Relaxed surfaces of Ni2CrS4 (Imma)

Miller indices refer to the conventional cell with roughly a = 6.7 Å, b = 6.9 Å, c = 9.6 Å. A slab's termination, or an adsorbate's site, needn't be the most stable one. Unless it was free, the lattice is the bulk crystal's, which may come from another functional.

A (001) slab (6 Cr, 12 Ni and 24 S atoms, net moment 12.2 μB), relaxed in r2SCAN:
42
Lattice="6.7437 0 0 0 6.8588 0 0 0 28.9268" pbc="T T F"
S 6.664 3.449 7.154
S 6.664 6.839 7.154
Cr 6.665 5.144 8.331
Ni 6.665 1.715 8.424
S 1.787 1.715 9.631
S 4.8 1.715 9.631
S 1.745 5.144 9.632
S 4.842 5.144 9.634
Ni 3.293 0.008 9.787
Ni 3.293 3.422 9.787
Ni 6.665 5.144 10.861
Cr 1.601 1.715 12.042
Cr 4.986 1.715 12.042
S 3.293 0.08 12.079
S 3.293 3.35 12.079
S 6.665 0.063 12.166
S 6.665 3.366 12.166
Ni 3.294 5.144 13.299
S 1.48 1.715 14.415
S 5.108 1.715 14.415
Ni 6.665 0 14.463
Ni 6.665 3.429 14.463
S 1.48 5.144 14.512
S 5.108 5.144 14.512
Ni 3.294 1.715 15.627
S 3.293 3.509 16.848
S 6.665 3.493 16.761
S 3.293 6.779 16.848
S 6.665 6.796 16.761
Cr 1.601 5.144 16.884
Cr 4.986 5.144 16.884
Ni 6.665 1.715 18.066
Ni 3.293 3.437 19.139
Ni 3.293 6.851 19.139
S 1.745 1.715 19.294
S 4.842 1.715 19.293
S 1.787 5.144 19.296
S 4.8 5.144 19.296
Ni 6.665 5.144 20.502
Cr 6.665 1.715 20.596
S 6.664 0.02 21.772
S 6.664 3.41 21.772

A (110) slab (6 Cr, 12 Ni and 24 S atoms, net moment 12.4 μB), relaxed in r2SCAN with the first 14 atoms held:
42
Lattice="6.809 0 0 -0.0151 6.809 0 0 0 27.5747" pbc="T T F"
S 5.113 5.187 11.949
Ni 0 0 12.02
Cr 3.405 0 12.02
S 5.135 1.602 11.972
S 1.68 1.622 12.09
S 1.659 5.207 12.067
Ni 5.118 3.415 13.222
S 0.109 0.047 14.353
S 3.333 0.061 14.376
Ni 1.727 1.731 14.424
Cr 1.72 5.136 14.424
S 0.121 3.402 14.471
S 3.345 3.415 14.495
Ni 5.146 0.047 15.626
S 1.667 4.914 7.123
S 1.662 1.814 7.197
S 4.986 1.882 7.218
S 4.962 4.885 7.346
Ni 3.306 3.368 7.438
Cr 6.788 3.383 7.436
Ni 1.653 6.75 8.332
Cr 5.061 1.682 9.571
Ni 5.047 5.052 9.641
S 3.449 6.75 9.647
S 3.434 3.404 9.668
S 6.669 3.413 9.665
S 6.675 6.75 9.672
Ni 1.67 3.385 10.888
Ni 3.533 3.477 16.735
Cr 6.787 3.456 16.83
S 5.12 1.833 16.866
S 1.783 5.085 16.892
S 5.127 5.101 16.86
S 1.794 1.877 16.957
Ni 1.79 0.057 18.231
Ni 1.873 3.538 18.545
Cr 5.151 1.706 19.113
Ni 5.174 5.23 19.118
S 6.727 0.059 19.335
S 6.667 3.509 19.329
S 3.631 0.027 19.423
S 3.728 3.528 19.597

A (121) slab (8 Cr, 16 Ni and 32 S atoms, net moment 16.2 μB), relaxed in r2SCAN with the first 22 atoms held:
56
Lattice="6.809 0 0 -3.3244 11.2368 0 0 0 25.9624" pbc="T T F"
Ni 0 0 10.839
Cr -1.662 5.618 10.839
Ni 1.742 5.618 10.839
Ni 3.418 2.036 11.205
S 0.068 4.15 11.481
S 3.423 4.183 11.597
S -1.706 9.745 11.623
S 1.879 9.747 11.596
Cr 3.477 8.16 12.295
S 0.047 0.9 12.994
S -1.734 6.572 12.995
S 1.851 6.575 12.968
S 3.401 0.933 13.11
Ni 0.051 3.047 13.386
Ni 3.47 5.083 13.752
Ni -1.597 10.701 13.752
Cr 1.807 10.701 13.752
Ni 0.079 7.119 14.118
S 3.538 9.233 14.395
S 1.864 3.593 14.51
S 5.088 3.591 14.537
S 0.083 9.266 14.51
S 3.451 1.804 7.091
S -1.566 7.418 7.151
S -0.062 1.869 7.259
Ni 5.064 0.531 8.038
Cr 1.742 0.58 8.069
Ni -0.274 6.066 8.166
Ni 3.768 8.236 8.35
S 0.11 10.275 8.452
S 3.439 10.351 8.643
S 5.059 4.504 8.734
S 1.582 4.725 8.669
Ni 3.228 3.17 8.813
Cr -0.001 3.08 9.322
S 1.625 1.519 10.109
S 5.195 1.496 10.096
S 0.076 7.069 10.126
S 3.434 7.098 10.187
Ni 0.077 9.256 10.41
Cr 3.45 2.038 15.265
S 1.88 0.353 15.944
S 5.022 0.398 15.948
S 0.002 6.012 15.985
S 3.539 5.969 15.976
Ni 3.743 8.159 16.33
Ni 5.167 4.493 16.574
Ni 0.178 9.993 16.641
Cr 1.712 4.583 16.77
Ni 0.07 1.107 16.854
S -0.025 3.151 17.447
S 3.517 3.187 17.353
S 1.98 8.843 17.459
Cr 0.46 7.323 17.726
S -1.359 8.587 17.719
S 1.32 5.754 18.865
